Relaxed structures from a DFT study of interstitial H in amorphous InGaZnO4 of low density (5.24 g/cm³)

They can include metastable forms and reference structures, such as a clean host or a free molecule. Learned potentials proposed many of the starting structures, and made any amorphous part.

A periodic cell (24 Ga, 1 H, 24 In, 96 O and 24 Zn atoms, charge +1), relaxed in r2SCAN:
169
Lattice="13.4954 0 0 0 13.4954 0 0 0 13.4954" pbc="T T T"
Zn 11.649 1.803 0.078
O 9.96 9.64 0.118
O 4.734 11.143 0.096
O 9.733 1.574 0.161
O 4.583 1.02 0.27
Ga 6.058 7.763 0.262
In 8.988 13.148 0.359
O 12.963 0.361 0.604
O 2.574 6.359 0.699
O 12.826 10.408 0.67
O 1.883 12.649 0.67
Zn 8.527 2.844 0.845
Ga 0.789 5.951 0.765
O 6.104 5.961 0.76
O 2.072 9.563 0.794
Zn 1.195 1.109 1.036
O 0.833 4.115 1.017
Zn 3.079 11.137 1.038
In 5.826 12.565 1.102
Zn 8.926 8.341 1.197
Ga 11.093 10.567 1.158
O 10.712 12.341 1.161
H 2.6 3.76 1.347
O 4.727 8.053 1.534
Zn 0.407 9.125 1.598
O 3.516 3.756 1.696
In 4.25 5.759 1.792
O 7.811 12.31 1.842
O 13.45 7.138 1.892
O 11.851 2.164 2.105
In 4.264 1.886 2.34
O 10.194 7.506 2.348
In 11.826 0.06 2.42
Zn 13.144 3.571 2.367
Zn 11.681 6.422 2.637
O 8.76 3.131 2.687
O 5.081 0.046 2.795
O 2.105 1.144 2.803
Zn 1.679 12.656 2.807
O 5.943 10.815 2.91
O 5.867 3.116 2.986
O 11.506 4.546 2.961
Zn 5.214 9.049 3.039
O 8.338 9.302 3.004
O 11.156 10.184 3.015
Ga 7.821 11.049 3.178
Ga 10.464 2.72 3.287
O 3.007 11.327 3.339
O 13.308 12.437 3.35
O 10.23 0.785 3.55
Ga 10.011 8.822 3.612
O 0.4 9.542 3.568
O 4.368 5.85 3.802
Ga 7.412 2.683 3.872
Zn 0.604 7.52 3.919
Ga 12.652 10.807 3.958
O 0.35 3.526 4.222
In 4.835 12.073 4.209
O 2.374 7.958 4.297
Zn 2.19 9.886 4.438
O 12.557 6.595 4.549
O 8.96 11.739 4.474
In 1.777 2.193 4.617
Ga 8.963 0.08 4.664
O 3.814 2.555 4.74
In 5.101 4.212 4.744
O 7.543 1.164 4.865
O 5.145 8.594 4.902
In 12.144 4.464 5.007
O 10.535 3.125 5.099
O 7.081 3.856 5.335
O 10.35 8.408 5.34
In 3.795 7.056 5.447
O 6.361 11.191 5.565
O 12.205 11.033 5.711
Zn 10.381 11.619 5.944
Ga 6.287 9.418 6.029
O 4.357 13 6.027
O 2.058 1.026 6.326
Zn 4.199 1.43 6.269
O 2.134 10.652 6.305
In 11.931 7.317 6.419
O 9.847 13.491 6.357
O 4.64 5.407 6.481
Zn 10.479 1.869 6.585
O 7.629 8.403 6.773
Ga 9.385 8.847 6.84
Zn 2.523 12.568 6.836
O 12.066 5.256 6.943
O 0.049 8.467 6.956
O 12.263 2.237 7.165
In 7.29 3.025 7.175
In 0.109 10.628 7.249
O 3.01 7.775 7.304
O 9.631 10.565 7.41
In 5.741 11.99 7.395
O 5.42 2.082 7.607
In 0.563 1.313 7.779
O 5.541 9.748 7.761
O 1.018 3.458 7.869
Ga 12.718 3.873 7.941
O 10.586 7.92 7.909
In 3.442 9.769 7.864
O 0.835 12.619 7.941
O 8.916 2.067 7.988
Zn 8.816 0.003 8.05
Ga 1.338 7.782 8.065
Ga 5.08 5.383 8.25
O 3.805 11.864 8.379
O 6.803 4.625 8.538
O 6.977 13.106 8.53
Zn 6.828 8.112 8.559
O 12.38 10.913 8.919
O 1.63 9.453 8.977
Ga 10.558 10.847 9.001
Zn 1.826 4.614 9.119
O 0.858 6.372 9.112
O 5.39 7.003 9.122
O 3.78 4.588 9.271
O 10.002 12.568 9.302
In 5.709 1.164 9.421
O 8.404 7.222 9.478
O 13.408 1.084 9.737
O 12.219 3.854 9.708
Ga 10.149 7.848 9.694
Ga 7.837 5.482 9.867
Zn 8.967 2.423 10.018
In 0.107 12.464 9.976
O 9.218 4.343 10.205
Ga 3.698 12.114 10.218
Zn 10.916 5.06 10.346
O 9.937 9.592 10.279
O 7.297 1.641 10.647
Ga 12.241 2.193 10.579
O 11.467 6.863 10.559
O 10.53 1.493 10.722
O 2.331 13.207 10.723
Ga 1.848 9.736 10.825
O 3.625 10.349 10.794
O 5.184 13.083 10.757
Ga 3.677 3.903 11.002
Zn 5.191 6.686 10.983
In 0.091 6.8 10.985
Ga 10.489 13.149 10.979
O 4.444 2.204 11.075
O 1.84 4.049 11.075
O 6.924 10.571 11.213
Zn 7.097 12.5 11.222
O 7 5.883 11.445
O 0.759 11.043 11.392
O 12.166 12.709 11.544
O 1.632 8.101 11.63
O 9.152 12.238 11.919
In 8.729 10.024 12.016
Zn 5.232 10.154 11.989
O 4.571 5.059 12.083
In 3.127 0.811 12.249
O 12.613 2.825 12.271
O 4.887 8.13 12.288
In 6.125 1.689 12.421
Ga 0.772 3.637 12.575
O 0.064 5.591 12.591
Ga 6.299 4.88 12.791
O 7.019 13.422 13.035
O 1.829 2.139 13.074
In 0.033 12.042 13.119
O 7.032 3.312 13.297
In 3.041 8.129 13.302
O 7.605 8.542 13.37

A periodic cell (24 Ga, 1 H, 24 In, 96 O and 24 Zn atoms, charge +1), relaxed in HSE06:
169
Lattice="13.4954 0 0 0 13.4954 0 0 0 13.4954" pbc="T T T"
O 4.798 11.143 0.041
Zn 11.64 1.838 0.077
O 9.951 9.637 0.127
O 4.533 1.084 0.188
O 9.723 1.569 0.169
Ga 6.06 7.748 0.282
In 9.011 13.144 0.37
O 12.939 0.383 0.58
O 12.806 10.38 0.632
Zn 3.033 11.203 0.634
O 2.585 6.352 0.714
O 1.767 12.59 0.732
Zn 8.521 2.854 0.844
O 6.086 5.944 0.765
Ga 0.798 5.951 0.763
O 2.128 9.565 0.781
Zn 1.209 1.06 1.022
O 0.82 4.123 1.01
In 5.881 12.479 1.141
Zn 8.925 8.326 1.203
Ga 11.089 10.549 1.172
O 10.742 12.33 1.151
H 2.584 3.776 1.358
O 4.74 8.041 1.55
Zn 0.446 9.168 1.587
O 3.499 3.761 1.698
In 4.251 5.753 1.811
O 7.865 12.224 1.811
O 13.47 7.15 1.879
O 11.839 2.168 2.102
In 4.258 1.868 2.241
O 10.199 7.49 2.35
In 11.838 0.068 2.408
Zn 13.15 3.559 2.375
Zn 11.698 6.421 2.629
O 5.056 0.027 2.723
O 8.743 3.109 2.694
O 2.137 1.133 2.785
Zn 1.715 12.59 2.821
O 5.954 10.841 2.921
O 5.822 3.08 2.987
O 11.517 4.549 2.958
Zn 5.197 9.08 3.042
O 8.344 9.271 3.021
O 11.162 10.161 3.018
Ga 7.838 11.016 3.19
Ga 10.454 2.712 3.285
O 13.296 12.434 3.329
O 10.249 0.773 3.543
Ga 10.019 8.796 3.618
O 0.411 9.555 3.558
O 3.001 11.383 3.586
Ga 7.373 2.627 3.848
O 4.35 5.833 3.81
Zn 0.605 7.53 3.894
Ga 12.655 10.811 3.952
O 0.348 3.477 4.229
In 4.849 12.13 4.227
O 2.36 7.956 4.352
Zn 2.184 9.882 4.504
O 8.973 11.714 4.473
Ga 8.969 0.054 4.629
In 1.798 2.164 4.597
O 12.571 6.591 4.555
O 7.492 1.052 4.722
In 5.09 4.202 4.742
O 3.789 2.596 4.832
O 5.16 8.576 4.897
In 12.162 4.46 4.984
O 10.558 3.125 5.086
O 7.053 3.777 5.33
O 10.357 8.381 5.344
In 3.804 7.059 5.452
O 6.336 11.191 5.569
O 12.215 11.04 5.704
Zn 10.385 11.622 5.95
Ga 6.272 9.422 6.031
O 4.365 13.032 6.062
O 9.828 0.003 6.334
O 2.021 1.014 6.321
Zn 4.188 1.456 6.326
In 11.941 7.297 6.422
O 2.091 10.637 6.384
O 4.69 5.442 6.472
Zn 10.474 1.87 6.57
O 7.632 8.437 6.784
Ga 9.399 8.826 6.839
Zn 2.511 12.564 6.836
O 12.083 5.236 6.916
O 0.017 8.466 7.016
O 12.248 2.211 7.19
In 7.271 3.087 7.215
O 3 7.777 7.311
In 0.085 10.635 7.258
O 9.676 10.536 7.409
In 5.714 11.981 7.391
O 5.433 2.117 7.651
O 5.513 9.753 7.749
In 0.55 1.308 7.78
O 0.997 3.444 7.891
Ga 12.701 3.855 7.931
O 10.575 7.87 7.905
In 3.424 9.765 7.88
Zn 8.805 0.01 8.026
O 8.888 2.087 7.978
O 0.812 12.628 7.955
Ga 1.338 7.787 8.087
Ga 5.08 5.434 8.246
O 3.803 11.846 8.399
O 6.807 4.679 8.546
O 6.966 13.111 8.466
Zn 6.847 8.125 8.563
O 12.381 10.919 8.932
O 1.651 9.431 9.025
Ga 10.561 10.849 9.008
Zn 1.802 4.615 9.129
O 0.859 6.389 9.149
O 5.402 7.035 9.134
O 3.767 4.647 9.249
O 9.976 12.56 9.297
In 5.768 1.147 9.411
O 8.416 7.237 9.504
O 13.411 1.085 9.746
O 12.19 3.844 9.691
Ga 10.164 7.85 9.695
Ga 7.851 5.503 9.887
Zn 8.976 2.436 10.018
In 0.101 12.474 9.973
O 9.219 4.358 10.221
Ga 3.719 12.132 10.23
O 9.958 9.589 10.286
Zn 10.928 5.059 10.381
Ga 12.239 2.195 10.572
O 11.472 6.872 10.582
O 10.533 1.489 10.716
O 7.32 1.617 10.665
O 5.222 13.09 10.739
O 2.371 13.249 10.706
Ga 1.841 9.762 10.855
O 3.612 10.387 10.853
O 4.492 2.257 11.021
Ga 3.703 3.945 10.959
Zn 5.217 6.698 10.99
In 0.085 6.843 11
Ga 10.464 13.152 10.965
O 1.867 4.011 11.074
O 6.966 10.554 11.208
Zn 7.094 12.486 11.289
O 0.791 11.107 11.412
O 7.012 5.885 11.463
O 12.136 12.688 11.515
O 1.603 8.137 11.671
Zn 5.269 10.109 11.945
O 9.149 12.243 11.936
In 8.754 10.016 12.02
In 3.125 0.976 12.124
O 4.584 5.074 12.065
O 12.595 2.86 12.254
O 4.887 8.123 12.307
In 6.136 1.673 12.419
Ga 0.764 3.649 12.569
O 0.104 5.605 12.576
Ga 6.296 4.875 12.793
O 1.78 2.132 13.067
In 13.428 12.054 13.115
O 7.015 13.425 13.093
O 7.026 3.306 13.283
In 3.049 8.099 13.31
O 7.602 8.52 13.375

A periodic cell (24 Ga, 24 In, 96 O and 24 Zn atoms), relaxed in r2SCAN:
168
Lattice="13.4954 0 0 0 13.4954 0 0 0 13.4954" pbc="T T T"
O 9.976 9.56 0.038
Zn 11.756 1.701 0.097
O 9.782 1.557 0.18
O 4.689 11.088 0.162
O 4.517 0.969 0.349
Ga 6.014 7.755 0.294
In 8.925 13.172 0.304
O 1.979 12.582 0.424
O 12.808 10.372 0.601
O 13.004 0.223 0.653
Ga 0.734 5.943 0.712
O 2.523 6.302 0.689
O 2.01 9.565 0.692
Zn 8.507 2.796 0.827
O 6.071 5.95 0.757
O 0.628 4.111 0.973
Ga 11.077 10.524 1.085
O 10.622 12.278 1.074
Zn 2.175 2.931 1.204
Zn 8.913 8.337 1.195
Zn 3.043 11.08 1.229
In 5.815 12.494 1.153
O 4.642 8.036 1.53
Zn 0.387 9.105 1.556
O 3.771 3.718 1.737
In 4.223 5.735 1.816
Zn 1.082 0.032 1.903
O 13.404 7.114 1.858
O 7.824 12.441 1.892
O 11.865 2.084 2.116
O 10.236 7.518 2.316
Zn 13.118 3.495 2.441
In 11.672 13.471 2.384
In 4.48 1.893 2.466
Zn 11.648 6.358 2.625
O 2.115 1.487 2.654
O 8.815 3.167 2.659
O 8.477 9.372 2.933
O 6.063 10.808 2.887
O 5.059 13.472 2.864
O 11.49 4.494 2.979
Zn 4.845 9.256 2.993
O 11.233 10.227 2.961
O 6.043 3.106 3.116
Ga 7.893 11.083 3.139
O 13.326 12.536 3.221
Ga 10.488 2.694 3.266
O 3.393 10.764 3.251
O 10.15 0.78 3.533
O 0.431 9.533 3.521
Ga 10.114 8.856 3.569
O 4.416 5.843 3.827
Zn 0.549 7.479 3.877
Ga 12.764 10.893 3.853
Ga 7.599 2.805 3.993
In 4.873 11.958 4.235
O 0.366 3.544 4.261
O 2.303 7.831 4.335
Zn 2.2 9.78 4.448
O 12.505 6.56 4.533
O 8.965 11.771 4.493
In 1.84 2.228 4.605
Ga 8.961 0.1 4.741
O 3.891 2.547 4.745
In 5.187 4.226 4.772
O 5.053 8.642 4.895
In 12.122 4.431 5.033
O 7.672 1.327 5.085
O 10.508 3.092 5.092
O 10.364 8.426 5.309
O 7.189 3.991 5.414
In 3.806 7.029 5.452
O 12.268 11.087 5.61
O 6.386 11.169 5.614
Zn 10.434 11.603 5.901
Ga 6.247 9.386 6.015
O 4.356 12.948 6.02
O 2.084 1.03 6.296
Zn 4.232 1.382 6.253
O 2.134 10.628 6.275
In 11.911 7.309 6.4
O 9.906 13.467 6.387
O 4.652 5.379 6.504
Zn 10.479 1.864 6.615
O 7.603 8.373 6.756
Ga 9.356 8.832 6.79
Zn 2.529 12.551 6.813
O 0.025 8.473 6.916
O 12.047 5.255 6.951
O 12.281 2.265 7.112
In 7.32 2.935 7.154
In 0.106 10.633 7.181
O 3.01 7.762 7.297
O 9.651 10.542 7.349
In 5.731 11.956 7.44
O 5.427 2.056 7.595
In 0.568 1.316 7.725
O 1.03 3.46 7.818
O 5.531 9.714 7.775
Ga 12.738 3.882 7.936
O 10.534 7.882 7.87
In 3.434 9.755 7.862
O 0.836 12.62 7.89
O 8.948 2.035 8.022
Ga 1.324 7.786 8.012
Zn 8.817 13.475 8.052
Ga 5.114 5.305 8.267
O 3.771 11.847 8.39
O 6.969 13.122 8.515
O 6.823 4.539 8.56
Zn 6.81 8.06 8.55
O 12.367 10.91 8.844
Zn 1.885 4.638 9.02
O 0.834 6.352 9.023
O 1.62 9.428 8.957
Ga 10.549 10.802 8.957
O 5.404 6.929 9.141
O 3.802 4.509 9.266
O 9.978 12.506 9.285
In 5.656 1.174 9.444
O 8.382 7.168 9.496
O 13.364 1.059 9.662
O 12.195 3.815 9.685
Ga 10.124 7.806 9.663
Ga 7.811 5.427 9.901
In 0.099 12.446 9.921
Zn 8.896 2.394 10.055
O 9.913 9.556 10.237
Ga 3.652 12.119 10.238
O 9.205 4.305 10.259
Zn 10.9 5.028 10.338
Ga 12.167 2.128 10.513
O 11.47 6.831 10.501
O 10.471 1.434 10.679
O 7.247 1.605 10.689
O 5.183 13.023 10.71
Ga 1.839 9.694 10.813
O 3.593 10.343 10.807
O 2.268 13.173 10.781
In 0.104 6.767 10.911
Ga 3.611 3.807 11.005
O 1.779 4.126 10.966
Zn 5.164 6.619 11.008
Ga 10.453 13.096 10.955
O 4.386 2.129 11.059
O 6.882 10.529 11.216
Zn 7.056 12.469 11.203
O 0.669 10.96 11.304
O 6.964 5.801 11.476
O 12.153 12.72 11.495
O 1.632 8.045 11.597
O 9.104 12.209 11.891
In 8.692 9.983 11.991
Zn 5.186 10.146 12.031
O 4.518 4.983 12.078
O 12.546 2.762 12.203
O 4.866 8.094 12.286
In 5.978 1.627 12.435
Ga 0.659 3.65 12.391
O 0.011 5.567 12.531
In 2.879 0.563 12.558
Ga 6.232 4.81 12.827
O 1.83 2.274 12.954
In 0.019 11.987 13.029
O 6.941 13.372 13.029
O 6.953 3.228 13.339
In 3.028 8.091 13.317
O 7.561 8.542 13.399

A periodic cell (24 Ga, 24 In, 96 O and 24 Zn atoms), relaxed in HSE06:
168
Lattice="13.4954 0 0 0 13.4954 0 0 0 13.4954" pbc="T T T"
O 9.973 9.556 0.041
Zn 11.754 1.718 0.091
O 9.777 1.554 0.188
O 4.698 11.113 0.176
O 4.515 0.983 0.326
Ga 6.016 7.741 0.298
In 8.932 13.174 0.309
O 1.952 12.57 0.444
O 12.984 0.217 0.647
O 12.796 10.375 0.577
Ga 0.751 5.931 0.707
O 2.536 6.302 0.707
O 2.03 9.547 0.711
Zn 8.507 2.812 0.819
O 6.054 5.935 0.753
O 0.632 4.11 0.977
Ga 11.073 10.521 1.086
O 10.608 12.268 1.102
Zn 2.177 2.93 1.211
Zn 8.915 8.322 1.192
Zn 3.048 11.075 1.232
In 5.832 12.499 1.157
O 4.661 8.03 1.539
Zn 0.383 9.117 1.539
O 3.78 3.709 1.73
In 4.229 5.722 1.825
O 13.41 7.108 1.838
Zn 1.061 0.03 1.916
O 7.83 12.429 1.877
O 11.861 2.089 2.11
O 10.216 7.49 2.328
Zn 13.123 3.488 2.448
In 11.662 13.483 2.375
In 4.49 1.899 2.454
Zn 11.655 6.359 2.612
O 2.104 1.488 2.667
O 8.813 3.17 2.659
O 5.05 13.478 2.843
O 8.483 9.372 2.927
O 6.071 10.823 2.893
O 11.501 4.497 2.976
Zn 4.868 9.258 3.002
O 11.238 10.189 2.951
O 6.031 3.11 3.127
Ga 7.899 11.081 3.132
O 13.291 12.534 3.216
Ga 10.488 2.702 3.263
O 3.41 10.767 3.27
O 10.163 0.789 3.534
O 0.431 9.545 3.506
Ga 10.105 8.834 3.569
O 4.372 5.818 3.831
Ga 12.749 10.887 3.845
Zn 0.55 7.487 3.853
Ga 7.592 2.808 3.988
In 4.877 11.975 4.223
O 0.369 3.533 4.272
O 2.291 7.836 4.363
Zn 2.195 9.785 4.443
O 12.512 6.568 4.536
O 8.96 11.777 4.484
In 1.848 2.231 4.61
Ga 8.963 0.103 4.723
O 3.886 2.56 4.763
In 5.18 4.23 4.777
O 5.079 8.604 4.889
O 7.669 1.316 5.04
In 12.134 4.444 5.016
O 10.535 3.102 5.083
O 10.357 8.403 5.308
O 7.175 3.979 5.417
In 3.8 7.032 5.449
O 12.261 11.083 5.6
O 6.353 11.165 5.607
Zn 10.424 11.607 5.901
Ga 6.23 9.388 6.02
O 4.335 12.953 6.004
O 2.061 1.04 6.297
Zn 4.238 1.388 6.262
O 2.101 10.632 6.283
In 11.915 7.302 6.4
O 9.898 13.472 6.373
O 4.668 5.403 6.497
Zn 10.476 1.869 6.6
O 7.599 8.402 6.773
Ga 9.362 8.814 6.791
Zn 2.508 12.557 6.809
O 12.065 5.249 6.93
O 13.492 8.476 6.966
O 12.272 2.244 7.134
In 7.31 2.971 7.173
In 0.081 10.641 7.173
O 2.99 7.777 7.285
O 9.678 10.519 7.346
In 5.695 11.953 7.42
O 5.438 2.071 7.602
In 0.56 1.318 7.73
O 1.01 3.456 7.833
O 5.49 9.732 7.753
In 3.408 9.766 7.845
Ga 12.72 3.869 7.928
O 10.529 7.851 7.867
O 0.812 12.623 7.89
O 8.931 2.051 8.008
Ga 1.322 7.794 8.033
Zn 8.806 13.48 8.033
Ga 5.113 5.327 8.262
O 3.754 11.85 8.388
O 6.948 13.135 8.43
O 6.825 4.566 8.564
Zn 6.831 8.039 8.55
O 12.358 10.92 8.838
Zn 1.865 4.636 9.036
O 1.642 9.423 8.981
Ga 10.542 10.801 8.961
O 0.845 6.375 9.066
O 5.409 6.942 9.143
O 3.794 4.535 9.243
O 9.944 12.494 9.291
In 5.7 1.162 9.428
O 8.4 7.159 9.506
O 13.371 1.049 9.664
O 12.171 3.803 9.672
Ga 10.137 7.803 9.664
Ga 7.82 5.427 9.915
In 0.082 12.443 9.91
Zn 8.91 2.393 10.054
O 9.917 9.549 10.239
Ga 3.669 12.135 10.238
O 9.206 4.306 10.281
Zn 10.909 5.02 10.373
Ga 12.176 2.123 10.505
O 11.474 6.833 10.522
O 10.485 1.424 10.675
O 7.281 1.551 10.685
O 5.219 13.014 10.671
Ga 1.85 9.717 10.829
O 3.595 10.371 10.835
O 2.309 13.192 10.811
In 0.099 6.806 10.933
Ga 10.445 13.092 10.949
O 4.466 2.157 11.009
Ga 3.646 3.801 10.965
O 1.81 4.065 10.961
Zn 5.171 6.629 11.011
Zn 7.064 12.471 11.24
O 6.899 10.532 11.26
O 0.687 10.998 11.299
O 6.966 5.805 11.481
O 12.142 12.702 11.479
O 1.61 8.081 11.628
O 9.116 12.207 11.913
In 8.703 9.976 11.998
Zn 5.186 10.152 12.048
O 4.526 4.98 12.051
O 12.559 2.766 12.19
O 4.857 8.095 12.303
In 5.984 1.623 12.414
Ga 0.683 3.63 12.381
O 0.063 5.56 12.513
In 2.859 0.536 12.604
Ga 6.225 4.806 12.818
O 1.819 2.246 12.977
In -0.001 11.994 13.021
O 6.946 13.391 13.05
O 6.954 3.225 13.312
In 3.033 8.081 13.333
O 7.565 8.51 13.394

A periodic cell (24 Ga, 1 H, 24 In, 96 O and 24 Zn atoms, charge +1), relaxed in r2SCAN:
169
Lattice="13.4954 0 0 0 13.4954 0 0 0 13.4954" pbc="T T T"
O 9.907 9.655 0.139
O 4.661 11.089 0.088
H 0.211 0.97 0.213
O 9.605 1.593 0.202
Ga 6.061 7.651 0.227
O 12.913 0.394 0.347
O 4.465 0.876 0.327
In 8.949 13.135 0.352
O 1.844 12.517 0.525
Ga 0.792 5.923 0.721
O 6.082 5.857 0.737
O 2.576 6.27 0.699
O 12.777 10.359 0.655
O 2.041 9.463 0.781
Zn 8.341 2.829 0.886
O 0.713 4.079 0.965
O 10.785 12.397 1.019
Ga 11.048 10.597 1.143
Zn 3.053 11.012 1.125
In 5.833 12.428 1.115
Zn 8.899 8.343 1.229
Zn 2.113 2.695 1.277
O 4.738 7.971 1.504
O 3.725 3.577 1.642
Zn 0.362 9.063 1.556
In 4.239 5.584 1.779
O 7.851 12.134 1.778
O 13.444 7.09 1.86
O 11.829 2.172 1.993
In 11.83 0.108 2.324
O 10.245 7.558 2.341
Zn 13.107 3.551 2.395
In 4.544 1.871 2.493
Zn 1.658 12.916 2.512
Zn 11.687 6.418 2.65
O 8.812 3.226 2.666
O 2.225 1.294 2.759
O 5.317 0.016 2.854
O 5.904 10.758 2.874
O 11.509 4.539 2.977
Zn 5.258 8.95 3.004
O 11.105 10.289 3.008
O 6.046 3.198 3.099
O 8.325 9.278 3.08
Ga 10.485 2.726 3.241
Ga 7.788 11.026 3.233
O 2.934 11.441 3.21
O 13.331 12.491 3.181
O 10.211 0.792 3.47
O 0.361 9.556 3.514
Ga 10.038 8.859 3.613
O 4.237 5.766 3.801
Zn 0.623 7.543 3.915
Ga 12.672 10.887 3.865
Ga 7.596 2.879 4.001
O 0.377 3.487 4.207
O 2.39 8.038 4.247
In 4.784 12.016 4.171
Zn 2.155 9.969 4.338
O 12.598 6.577 4.537
O 8.904 11.808 4.497
In 1.876 2.22 4.626
Ga 9.006 0.144 4.696
O 3.929 2.543 4.751
In 5.172 4.256 4.801
O 5.224 8.476 4.855
In 12.172 4.434 5.012
O 7.734 1.388 5.056
O 10.555 3.095 5.069
O 10.383 8.413 5.332
O 7.18 4.037 5.43
In 3.763 7.054 5.409
O 6.333 11.128 5.504
O 12.239 11.115 5.622
Zn 10.395 11.617 5.906
Ga 6.28 9.363 6.013
O 4.357 12.97 5.983
O 2.132 10.672 6.241
O 2.106 1.051 6.337
Zn 4.257 1.398 6.28
In 11.939 7.304 6.402
O 9.923 13.49 6.356
O 4.641 5.43 6.489
Zn 10.501 1.878 6.604
O 7.639 8.389 6.797
Ga 9.397 8.826 6.826
Zn 2.532 12.576 6.819
O 12.071 5.25 6.926
O 0.047 8.475 6.914
O 12.303 2.248 7.113
In 7.354 2.957 7.155
In 0.104 10.639 7.167
O 2.991 7.78 7.254
O 9.659 10.547 7.364
In 5.731 11.947 7.354
O 5.452 2.103 7.592
O 5.506 9.739 7.709
In 0.583 1.315 7.769
In 3.422 9.778 7.83
O 1.031 3.461 7.855
Ga 12.734 3.875 7.924
O 10.581 7.885 7.899
O 0.838 12.618 7.904
O 8.974 2.043 8.032
Ga 1.331 7.783 8.031
Zn 8.836 13.478 8.025
Ga 5.109 5.332 8.247
O 3.785 11.876 8.367
O 6.972 13.136 8.383
O 6.817 4.554 8.56
Zn 6.868 8 8.55
O 12.379 10.885 8.841
O 1.638 9.432 8.954
Ga 10.561 10.803 8.974
Zn 1.841 4.633 9.092
O 0.839 6.368 9.074
O 5.399 6.963 9.113
O 3.773 4.587 9.26
O 9.97 12.509 9.289
In 5.725 1.145 9.398
O 8.422 7.127 9.509
O 13.376 1.034 9.709
O 12.169 3.807 9.659
Ga 10.148 7.798 9.688
Ga 7.832 5.392 9.909
In 0.118 12.401 9.927
Zn 8.919 2.338 10.089
Ga 3.704 12.127 10.221
O 9.203 4.255 10.305
O 9.929 9.55 10.258
Zn 10.898 5 10.393
Ga 12.188 2.142 10.51
O 11.465 6.81 10.556
O 7.331 1.4 10.694
O 5.234 13.025 10.697
O 10.511 1.417 10.769
Ga 1.892 9.686 10.805
O 3.64 10.337 10.763
O 2.303 13.141 10.809
O 4.504 2.173 10.968
Ga 3.662 3.798 10.954
O 1.813 3.944 11.019
Zn 5.142 6.607 10.965
In 0.088 6.813 10.953
Ga 10.47 13.07 10.964
O 6.915 10.569 11.231
Zn 7.135 12.522 11.207
O 0.726 10.941 11.333
O 6.936 5.774 11.454
O 12.142 12.563 11.46
O 1.667 8.048 11.611
O 9.132 12.208 11.926
In 8.704 9.989 12.01
Zn 5.22 10.119 11.978
O 4.477 5.005 12.061
O 12.479 2.873 12.188
O 4.891 8.074 12.265
In 5.936 1.527 12.396
Ga 0.666 3.607 12.448
O 0.083 5.56 12.536
In 2.802 0.417 12.653
Ga 6.189 4.753 12.77
In 13.468 11.931 13.035
O 1.531 1.992 13.093
O 6.965 13.363 13.083
O 6.851 3.161 13.299
In 3.072 8.048 13.322
O 7.604 8.462 13.373
Zn 11.466 1.902 13.477
